Relaxed point defects in ZrHf2Sc2Si3 (P4/mbm)

Each is one defect in a periodic cell, named by the atoms that it adds and removes. Nearby atoms may have rearranged, and its site needn't be the most stable one. Unless it was free, the lattice is the bulk crystal's, which may come from another functional.

One Sc vacancy (Hf16Sc15Si24Zr8, net moment 16.4 μB), relaxed in r2SCAN:
63
Lattice="6.9726 6.9726 0 -6.9726 6.9726 0 0 0 12.5511" pbc="T T T"
Zr 0.009 0.012 0.006
Zr -3.474 3.495 0.006
Zr 3.491 3.502 0.045
Zr 0.016 6.978 0.045
Si -2.605 7.854 0.006
Si 4.372 7.858 0.014
Si 0.888 2.638 0.059
Si -0.848 4.375 0.059
Si 2.612 6.098 0.054
Hf -1.185 2.301 1.83
Hf -2.328 5.795 1.804
Hf 4.709 5.772 1.769
Hf -4.664 8.131 1.804
Hf 2.286 8.196 1.769
Hf -1.164 9.294 1.77
Hf 1.191 11.65 1.777
Hf 1.23 4.716 1.932
Si -0.046 7.024 2.983
Si -3.435 10.413 2.983
Si 3.468 10.448 3.022
Si -0.011 13.927 3.022
Sc -2.34 8.118 4.34
Sc 1.09 2.254 4.381
Sc -1.232 4.576 4.381
Sc -4.658 5.801 4.414
Sc 4.596 8.082 4.414
Sc 1.174 9.359 4.38
Sc -1.1 11.633 4.38
Zr 3.422 3.578 5.929
Zr 0.091 6.908 5.929
Si -0.921 9.538 6.24
Si -0.905 2.581 6.311
Si 0.827 4.313 6.267
Si -2.566 6.108 6.265
Si 4.376 6.088 6.324
Si -4.351 7.893 6.265
Si 2.602 7.862 6.324
Zr 3.473 10.453 6.313
Si 0.879 11.338 6.31
Zr -0.006 13.932 6.313
Sc 1.214 2.34 8.146
Sc -1.147 4.7 8.146
Sc 2.287 5.773 8.131
Sc -2.301 8.158 8.138
Sc 1.115 9.242 8.147
Sc -1.216 11.574 8.147
Sc -4.618 5.84 8.161
Sc 4.631 8.117 8.187
Si 0.003 0.008 9.537
Si -3.478 3.489 9.537
Si 3.483 3.488 9.611
Si 0.002 6.969 9.611
Hf 1.19 11.649 10.749
Hf -1.161 2.325 10.793
Hf 1.197 4.684 10.796
Hf -2.275 5.779 10.789
Hf 4.66 5.791 10.779
Hf 2.304 8.147 10.779
Hf -4.68 8.184 10.789
Hf -1.183 9.276 10.764
Si -4.358 6.101 12.539
Si 0.885 9.597 12.532
Si -0.862 11.344 12.532

One Hf vacancy (Hf15Sc16Si24Zr8, net moment 18.3 μB), relaxed in r2SCAN:
63
Lattice="6.9726 6.9726 0 -6.9726 6.9726 0 0 0 12.5511" pbc="T T T"
Si 0.888 2.63 0.039
Si -0.856 4.375 0.039
Si 0.881 9.578 0.011
Si -0.881 11.34 0.011
Zr 3.465 3.519 0.103
Si 2.62 6.107 0.058
Zr 0.032 6.951 0.103
Hf -1.209 2.277 1.761
Hf -2.35 5.818 1.798
Hf 4.734 5.842 1.801
Hf -4.641 8.109 1.798
Hf 2.356 8.22 1.801
Hf -1.184 9.274 1.793
Hf 1.207 11.666 1.783
Si -3.475 3.509 3.022
Si -6.95 6.984 3.022
Si -0.066 7.074 3.088
Si -3.384 10.393 3.088
Sc 2.288 5.775 4.203
Sc 1.176 2.249 4.437
Sc -1.237 4.662 4.437
Sc -4.661 5.798 4.426
Sc -2.328 8.131 4.427
Sc 4.643 8.129 4.369
Sc 1.17 9.313 4.405
Sc -1.146 11.629 4.405
Zr 3.472 3.486 6.187
Si 0.888 4.374 6.206
Si 4.338 6.08 6.236
Zr 0 6.958 6.187
Si 2.594 7.825 6.236
Si -0.896 2.591 6.272
Si -2.607 6.086 6.305
Zr 6.961 6.969 6.31
Si -4.373 7.851 6.305
Si -0.889 9.57 6.299
Zr 3.483 10.447 6.31
Si 0.881 11.339 6.303
Sc 1.178 2.341 8.147
Sc -1.145 4.665 8.147
Sc 2.303 5.789 8.134
Sc 4.629 8.115 8.149
Sc 1.163 9.261 8.142
Sc -1.198 11.622 8.142
Sc -4.649 5.81 8.174
Sc -2.316 8.142 8.169
Si 6.966 6.97 9.526
Si 3.484 10.452 9.526
Si 0.001 6.977 9.558
Si -3.482 10.46 9.558
Hf -1.148 2.338 10.753
Hf 1.193 4.68 10.78
Hf -2.273 5.78 10.777
Hf 4.668 5.772 10.777
Hf -4.679 8.186 10.777
Hf 2.286 8.154 10.777
Hf -1.176 9.283 10.76
Hf 1.175 11.634 10.773
Zr 0.006 0.007 12.542
Zr -3.48 3.492 12.542
Si -4.356 6.102 12.527
Si -2.597 7.862 12.538
Si 4.373 7.86 12.508

One Zr vacancy (Hf16Sc16Si24Zr7, net moment 15.5 μB), relaxed in r2SCAN:
63
Lattice="6.9726 6.9726 0 -6.9726 6.9726 0 0 0 12.5511" pbc="T T T"
Zr 0 0 0
Si 0.879 2.607 0
Zr -3.486 3.486 0
Zr 3.486 3.486 0
Si -0.878 4.364 0
Si -4.365 6.094 0
Si 2.609 6.095 0
Zr 0 6.973 0
Si -2.609 7.85 0
Si 4.365 7.851 0
Si 0.878 9.581 0
Si -0.879 11.338 0
Hf -1.184 2.309 1.794
Hf 1.184 4.667 1.788
Hf -2.306 5.789 1.788
Hf 4.663 5.788 1.794
Hf -4.663 8.157 1.794
Hf 2.306 8.156 1.788
Hf -1.184 9.279 1.788
Hf 1.184 11.636 1.794
Si 0 0 2.875
Si -3.486 3.486 3.037
Si 3.486 3.486 3.037
Si 0 6.973 3.018
Sc 1.129 2.236 4.432
Sc -1.162 4.643 4.392
Sc -4.737 5.844 4.432
Sc 2.329 5.811 4.392
Sc -2.329 8.134 4.392
Sc 4.737 8.101 4.432
Sc 1.162 9.302 4.392
Sc -1.129 11.709 4.432
Si -0.885 2.648 6.276
Zr -3.486 3.486 6.276
Zr 3.486 3.486 6.276
Si 0.884 4.353 6.276
Si -2.62 6.088 6.276
Si 4.325 6.087 6.276
Zr 0 6.973 6.276
Si -4.325 7.858 6.276
Si 2.62 7.857 6.276
Si -0.884 9.592 6.276
Si 0.885 11.297 6.276
Sc 1.129 2.236 8.119
Sc -4.737 5.844 8.119
Sc 4.737 8.101 8.119
Sc -1.129 11.709 8.119
Sc -1.162 4.643 8.159
Sc 2.329 5.811 8.159
Sc -2.329 8.134 8.159
Sc 1.162 9.302 8.159
Si -3.486 3.486 9.514
Si 3.486 3.486 9.514
Si 0 6.973 9.533
Si 0 0 9.676
Hf -1.184 2.309 10.757
Hf 1.184 4.667 10.763
Hf -2.306 5.789 10.763
Hf 4.663 5.788 10.757
Hf -4.663 8.157 10.757
Hf 2.306 8.156 10.763
Hf -1.184 9.279 10.763
Hf 1.184 11.636 10.757

One Si vacancy (Hf16Sc16Si23Zr8, net moment 18.2 μB), relaxed in r2SCAN:
63
Lattice="6.9726 6.9726 0 -6.9726 6.9726 0 0 0 12.5511" pbc="T T T"
Zr 0.001 0 0
Si 0.881 2.607 0
Zr -3.487 3.487 0
Si -0.879 4.368 0
Si -4.363 6.096 0
Si 2.602 6.089 0
Zr -0.003 6.972 0
Si -2.611 7.848 0
Si 4.366 7.853 0
Si 0.877 9.583 0
Zr -3.487 10.456 0
Si -0.876 11.336 0
Hf -1.175 2.312 1.793
Hf 1.17 4.656 1.807
Hf -2.309 5.794 1.795
Hf 4.669 5.789 1.786
Hf -4.665 8.15 1.795
Hf 2.303 8.156 1.786
Hf -1.185 9.274 1.787
Hf 1.186 11.645 1.789
Si -3.487 3.488 3.023
Si 3.484 3.489 3.03
Si -6.97 6.972 3.023
Si 0.003 6.97 3.03
Sc 2.411 5.897 4.306
Sc 1.13 2.342 4.391
Sc -1.144 4.616 4.391
Sc -4.644 5.815 4.402
Sc -2.315 8.144 4.403
Sc 4.654 8.14 4.385
Sc 1.146 9.277 4.4
Sc -1.182 11.605 4.4
Si -0.921 2.565 6.276
Zr -3.484 3.499 6.276
Zr 3.4 3.536 6.276
Si -2.582 6.085 6.276
Si 4.373 6.101 6.276
Zr 0.049 6.886 6.276
Zr -6.96 6.975 6.276
Si -4.374 7.877 6.276
Si 2.614 7.859 6.276
Si -0.907 9.552 6.276
Si 0.869 11.328 6.276
Sc -4.644 5.815 8.149
Sc -2.315 8.144 8.148
Sc 1.13 2.342 8.16
Sc -1.144 4.616 8.16
Sc 2.411 5.897 8.245
Sc 4.654 8.14 8.166
Sc 1.146 9.277 8.151
Sc -1.182 11.605 8.151
Si -3.487 3.488 9.528
Si 3.484 3.489 9.521
Si -6.97 6.972 9.528
Si 0.003 6.97 9.521
Hf 1.17 4.656 10.744
Hf -1.175 2.312 10.758
Hf -2.309 5.794 10.756
Hf 4.669 5.789 10.765
Hf -4.665 8.15 10.756
Hf 2.303 8.156 10.765
Hf -1.185 9.274 10.764
Hf 1.186 11.645 10.762
